Relaxed structures: MgY2Ni9

In MgY2Ni9, a fraction x of the Y atoms was replaced by Lu. Every composition used one cell of 12 atoms with 2 of these sites, and the atoms and the lattice relaxed.

MgY2Ni9 (R3m), spin-polarized, relaxed in r2SCAN:
{"group": "R3m", "cell": {"a": 4.873, "c": 23.783}, "sites": [["Mg", "3a", 0, 0, 0.7174], ["Ni", "3a", 0, 0, 0.1906], ["Ni", "3a", 0, 0, 0.3576], ["Ni", "3a", 0, 0, 0.5241], ["Ni", "9b", 0.0002, 0.5001, 0.7741], ["Ni", "9b", 0.1677, 0.3353, 0.2725], ["Y", "3a", 0, 0, 0.8521], ["Y", "3a", 0, 0, 0.9999]]}

MgY2Ni9 (R3m), spin-polarized, relaxed in HSE06:
{"group": "R3m", "cell": {"a": 4.847, "c": 24.976}, "sites": [["Mg", "3a", 0, 0, 0.2792], ["Ni", "3a", 0, 0, 0.4763], ["Ni", "3a", 0, 0, 0.6429], ["Ni", "3a", 0, 0, 0.8091], ["Ni", "9b", 0.0008, 0.5004, 0.0612], ["Ni", "9b", 0.1674, 0.3347, 0.5593], ["Y", "3a", 0, 0, 0.0019], ["Y", "3a", 0, 0, 0.1478]]}

MgYLuNi9 (R3m), spin-polarized, relaxed in PBEsol:
{"group": "R3m", "cell": {"a": 4.823, "c": 23.538}, "sites": [["Lu", "3a", 0, 0, 0.9999], ["Mg", "3a", 0, 0, 0.2838], ["Ni", "3a", 0, 0, 0.4761], ["Ni", "3a", 0, 0, 0.6428], ["Ni", "3a", 0, 0, 0.8094], ["Ni", "9b", 0.0024, 0.5012, 0.0596], ["Ni", "9b", 0.1674, 0.3347, 0.5602], ["Y", "3a", 0, 0, 0.1469]]}

MgYLuNi9 (R3m), spin-polarized, relaxed in HSE06:
{"group": "R3m", "cell": {"a": 4.835, "c": 24.799}, "sites": [["Lu", "3a", 0, 0, 0.9984], ["Mg", "3a", 0, 0, 0.7194], ["Ni", "3a", 0, 0, 0.191], ["Ni", "3a", 0, 0, 0.3569], ["Ni", "3a", 0, 0, 0.5236], ["Ni", "9b", 0.0019, 0.501, 0.7735], ["Ni", "9b", 0.1674, 0.3347, 0.2729], ["Y", "3a", 0, 0, 0.8527]]}

MgLu2Ni9 (R3m), spin-polarized, relaxed in PBEsol:
{"group": "R3m", "cell": {"a": 4.797, "c": 23.53}, "sites": [["Lu", "3a", 0, 0, 0.8531], ["Lu", "3a", 0, 0, 0.9996], ["Mg", "3a", 0, 0, 0.7169], ["Ni", "3a", 0, 0, 0.1905], ["Ni", "3a", 0, 0, 0.3572], ["Ni", "3a", 0, 0, 0.5238], ["Ni", "9b", 0.0014, 0.5007, 0.7735], ["Ni", "9b", 0.1678, 0.3356, 0.2732]]}
